Relaxed crystal structures

Sn2GeAs4 (P63/mmc), relaxed in r2SCAN+rVV10:
{"group": "P6_3/mmc", "cell": {"a": 3.922, "c": 23.714}, "sites": [["Sn", "4e", 0, 0, 0.112], ["Ge", "2c", "1/3", "2/3", 0.25], ["As", "4f", "1/3", "2/3", 0.0277], ["As", "4f", "1/3", "2/3", 0.678]]}

Sn2GeAs4 (I-4), relaxed in r2SCAN+rVV10:
{"group": "I-4", "cell": {"a": 5.637, "c": 11.427}, "sites": [["Ge", "2a", 0, 0, 0], ["Sn", "2b", 0, 0, 0.5], ["Sn", "2c", 0, 0.5, 0.25], ["As", "8g", 0.275, 0.1955, 0.1374]]}

Sn2GeAs4 (P3m1), relaxed in r2SCAN+rVV10:
{"group": "P3m1", "cell": {"a": 4.02, "c": 13.077}, "sites": [["Sn", "1a", 0, 0, 0], ["As", "1b", "1/3", "2/3", 0.1081], ["Ge", "1b", "1/3", "2/3", 0.2925], ["As", "1c", "2/3", "1/3", 0.3723], ["As", "1c", "2/3", "1/3", 0.8916], ["Sn", "1c", "2/3", "1/3", 0.6927], ["As", "1b", "1/3", "2/3", 0.5992]]}

Sn3As4 (P-3m1), relaxed in r2SCAN+rVV10:
{"group": "P-3m1", "cell": {"a": 4.098, "c": 13.313}, "sites": [["Sn", "1a", 0, 0, 0], ["Sn", "2d", "1/3", "2/3", 0.2997], ["As", "2d", "1/3", "2/3", 0.1042], ["As", "2d", "1/3", "2/3", 0.611]]}

SnAs (C2/m), no spin, relaxed in r2SCAN+rVV10:
{"group": "C2/m", "cell": {"a": 16.533, "b": 4.065, "c": 10.065, "beta": 98.27}, "sites": [["Sn", "4i", 0.073, 0, 0.0942], ["Sn", "4i", 0.2548, 0.5, 0.2797], ["Sn", "4i", 0.1245, 0.5, 0.4348], ["As", "4i", 0.3583, 0, 0.2996], ["As", "4i", 0.1663, 0.5, 0.0392], ["As", "4i", 0.0302, 0, 0.3404]]}

Sn2GeAs4 (C2/m), relaxed in r2SCAN+rVV10:
{"group": "C2/m", "cell": {"a": 15.942, "b": 3.876, "c": 13.692, "beta": 114.08}, "sites": [["Sn", "4i", 0.3701, 0.5, 0.1538], ["Sn", "4i", 0.1802, 0.5, 0.1032], ["Ge", "4i", 0.3228, 0, 0.3574], ["As", "4i", 0.4477, 0, 0.0937], ["As", "4i", 0.4233, 0.5, 0.3631], ["As", "4i", 0.1613, 0, 0.2213], ["As", "4i", 0.3071, 0, 0.5295]]}

Sn2GeAs4 (R-3), relaxed in r2SCAN+rVV10:
{"group": "R-3", "cell": {"a": 9.057, "c": 28.533}, "sites": [["Ge", "3a", 0, 0, 0], ["Ge", "9e", 0.5, 0, 0], ["Sn", "6c", 0, 0, 0.1996], ["Sn", "18f", 0.1596, 0.3313, 0.1279], ["As", "6c", 0, 0, 0.3519], ["As", "6c", 0, 0, 0.4352], ["As", "18f", 0.8981, 0.3071, 0.0773], ["As", "18f", 0.7608, 0.0198, 0.0484]]}

Sn2GeAs4 (P1), relaxed in r2SCAN+rVV10:
{"group": "P1", "cell": {"a": 6.893, "b": 7.12, "c": 6.828, "alpha": 102.73, "beta": 101.68, "gamma": 94.39}, "sites": [["As", "1a", 0.99, 0.99, 0.99], ["Ge", "1a", 0.5642, 0.2707, 0.1392], ["Sn", "1a", 0.141, 0.563, 0.2752], ["Sn", "1a", 0.7124, 0.8508, 0.4254], ["Sn", "1a", 0.285, 0.1304, 0.5572], ["Sn", "1a", 0.8662, 0.4174, 0.7081], ["Ge", "1a", 0.4295, 0.7038, 0.8445], ["As", "1a", 0.5272, 0.5278, 0.4808], ["As", "1a", 0.1038, 0.8163, 0.6347], ["As", "1a", 0.6752, 0.1095, 0.7881], ["As", "1a", 0.2665, 0.4049, 0.9157], ["As", "1a", 0.8151, 0.6978, 0.0442], ["As", "1a", 0.3912, 0.9647, 0.1825], ["As", "1a", 0.9471, 0.2414, 0.3269]]}

Sn2GeAs4 (P-421m), relaxed in r2SCAN+rVV10:
{"group": "P-42_1m", "cell": {"a": 5.521, "c": 11.61}, "sites": [["Ge", "2a", 0, 0, 0], ["As", "4e", 0.1584, 0.6584, 0.1218], ["Sn", "4e", 0.2456, 0.7456, 0.3964], ["As", "4e", 0.2448, 0.7448, 0.639]]}

Sn2GeAs4 (P-421m), no spin, relaxed in r2SCAN+rVV10:
{"group": "P-42_1m", "cell": {"a": 5.602, "c": 53.049}, "sites": [["Ge", "2a", 0, 0, 0], ["Ge", "4d", 0, 0, 0.0875], ["Ge", "4d", 0, 0, 0.1747], ["As", "4e", 0.1558, 0.6558, 0.0261], ["As", "4e", 0.1561, 0.6561, 0.1135], ["As", "4e", 0.1577, 0.6577, 0.2005], ["As", "4e", 0.1557, 0.6557, 0.9386], ["As", "4e", 0.1556, 0.6556, 0.8515], ["Sn", "4e", 0.247, 0.747, 0.2537], ["As", "4e", 0.2487, 0.7487, 0.3109], ["Sn", "4e", 0.2502, 0.7502, 0.3629], ["As", "4e", 0.2502, 0.7502, 0.4202], ["Sn", "4e", 0.2504, 0.7504, 0.4728], ["As", "4e", 0.2503, 0.7503, 0.5265], ["Sn", "4e", 0.2504, 0.7504, 0.5821], ["As", "4e", 0.2501, 0.7501, 0.634], ["Sn", "4e", 0.2485, 0.7485, 0.6941], ["As", "4e", 0.2469, 0.7469, 0.7457]]}

Sn2GeAs4 (Pc), relaxed in r2SCAN+rVV10:
{"group": "Pn", "cell": {"a": 7.929, "b": 6.916, "c": 6.643, "beta": 90.27}, "sites": [["Ge", "2a", 0.25, 0.6632, 0], ["Sn", "2a", 0.7531, 0.6574, 0.0001], ["Sn", "2a", 0.5001, 0.1712, 0.0001], ["As", "2a", 0.9867, 0.1766, 0.3297], ["As", "2a", 0.5152, 0.1266, 0.3974], ["As", "2a", 0.2928, 0.6996, 0.3678], ["As", "2a", 0.7085, 0.6738, 0.3959]]}

Sn2GeAs4 (P-42m), relaxed in r2SCAN+rVV10:
{"group": "P-42m", "cell": {"a": 5.745, "c": 5.534}, "sites": [["Ge", "1d", 0.5, 0.5, 0], ["Sn", "2f", 0.5, 0, 0.5], ["As", "4n", 0.2264, 0.2264, 0.1982]]}

Sn2GeAs4 (I-42m), relaxed in r2SCAN+rVV10:
{"group": "I-42m", "cell": {"a": 5.773, "c": 11.077}, "sites": [["Ge", "2a", 0, 0, 0], ["Sn", "4d", 0, 0.5, 0.25], ["As", "8i", 0.2698, 0.2698, 0.1001]]}

Sn2GeAs4 (C2/m), relaxed in r2SCAN+rVV10:
{"group": "C2/m", "cell": {"a": 15.624, "b": 3.885, "c": 13.78, "beta": 116.43}, "sites": [["Sn", "4i", 0.3707, 0.5, 0.1482], ["Ge", "4i", 0.1885, 0.5, 0.1058], ["Sn", "4i", 0.3393, 0, 0.3645], ["As", "4i", 0.4404, 0, 0.0792], ["As", "4i", 0.4515, 0.5, 0.3621], ["As", "4i", 0.1625, 0, 0.2024], ["As", "4i", 0.3092, 0, 0.5397]]}

Sn2GeAs4 (C2/m), no spin, relaxed in r2SCAN+rVV10:
{"group": "C2/m", "cell": {"a": 15.461, "b": 3.901, "c": 13.704, "beta": 115.86}, "sites": [["Ge", "4i", 0.3758, 0.5, 0.1567], ["Sn", "4i", 0.1891, 0.5, 0.1016], ["Sn", "4i", 0.3399, 0, 0.3638], ["As", "4i", 0.4428, 0, 0.1007], ["As", "4i", 0.4507, 0.5, 0.356], ["As", "4i", 0.1601, 0, 0.2106], ["As", "4i", 0.3094, 0, 0.5399]]}

Sn2GeAs4 (C2/m), no spin, relaxed in r2SCAN+rVV10:
{"group": "C2/m", "cell": {"a": 18.898, "b": 3.88, "c": 13.635, "beta": 128.79}, "sites": [["Ge", "4i", 0.3757, 0.5, 0.0254], ["Sn", "4i", 0.3369, 0.5, 0.1815], ["Sn", "4i", 0.5561, 0, 0.3103], ["As", "4i", 0.3261, 0, 0.882], ["As", "4i", 0.5417, 0.5, 0.1695], ["As", "4i", 0.4307, 0, 0.3417], ["As", "4i", 0.7245, 0, 0.5324]]}

Sn2GeAs4 (P-1), relaxed in r2SCAN+rVV10:
{"group": "P-1", "cell": {"a": 7.986, "b": 7.803, "c": 13.719, "alpha": 89.9, "beta": 115.03, "gamma": 75.96}, "sites": [["Ge", "2i", 0.2465, 0.0653, 0.1515], ["Sn", "2i", 0.2481, 0.5623, 0.1519], ["Sn", "2i", 0.8762, 0.1527, 0.1025], ["Ge", "2i", 0.8797, 0.6588, 0.1053], ["Sn", "2i", 0.1847, 0.8291, 0.3649], ["Sn", "2i", 0.1752, 0.332, 0.3625], ["As", "2i", 0.3923, 0.7924, 0.0968], ["As", "2i", 0.3742, 0.2684, 0.0818], ["As", "2i", 0.3983, 0.03, 0.3514], ["As", "2i", 0.4076, 0.5203, 0.3649], ["As", "2i", 0.827, 0.9051, 0.2098], ["As", "2i", 0.8197, 0.4329, 0.2029], ["As", "2i", 0.1208, 0.8469, 0.5403], ["As", "2i", 0.1164, 0.3439, 0.5388]]}

Sn2GeAs4 (P-1), relaxed in r2SCAN+rVV10:
{"group": "P-1", "cell": {"a": 7.996, "b": 7.803, "c": 14.265, "alpha": 74.04, "beta": 110.08, "gamma": 75.92}, "sites": [["Ge", "2i", 0.2456, 0.9896, 0.1508], ["Sn", "2i", 0.2503, 0.4848, 0.1538], ["Sn", "2i", 0.8757, 0.1025, 0.1018], ["Ge", "2i", 0.881, 0.6051, 0.1057], ["Sn", "2i", 0.1839, 0.6467, 0.3651], ["Sn", "2i", 0.1775, 0.1495, 0.3637], ["As", "2i", 0.3937, 0.7423, 0.098], ["As", "2i", 0.3735, 0.2275, 0.082], ["As", "2i", 0.3978, 0.8539, 0.3508], ["As", "2i", 0.4096, 0.3365, 0.3675], ["As", "2i", 0.8265, 0.8012, 0.2088], ["As", "2i", 0.8212, 0.3308, 0.2035], ["As", "2i", 0.1188, 0.5759, 0.54], ["As", "2i", 0.1186, 0.0748, 0.5399]]}

Sn2GeAs4 (P-42c), relaxed in r2SCAN+rVV10:
{"group": "P-42c", "cell": {"a": 5.646, "c": 11.418}, "sites": [["Sn", "2b", 0.5, 0, 0.25], ["Sn", "2e", 0, 0, 0], ["Ge", "2d", 0, 0.5, 0.25], ["As", "8n", 0.2734, 0.3021, 0.1125]]}
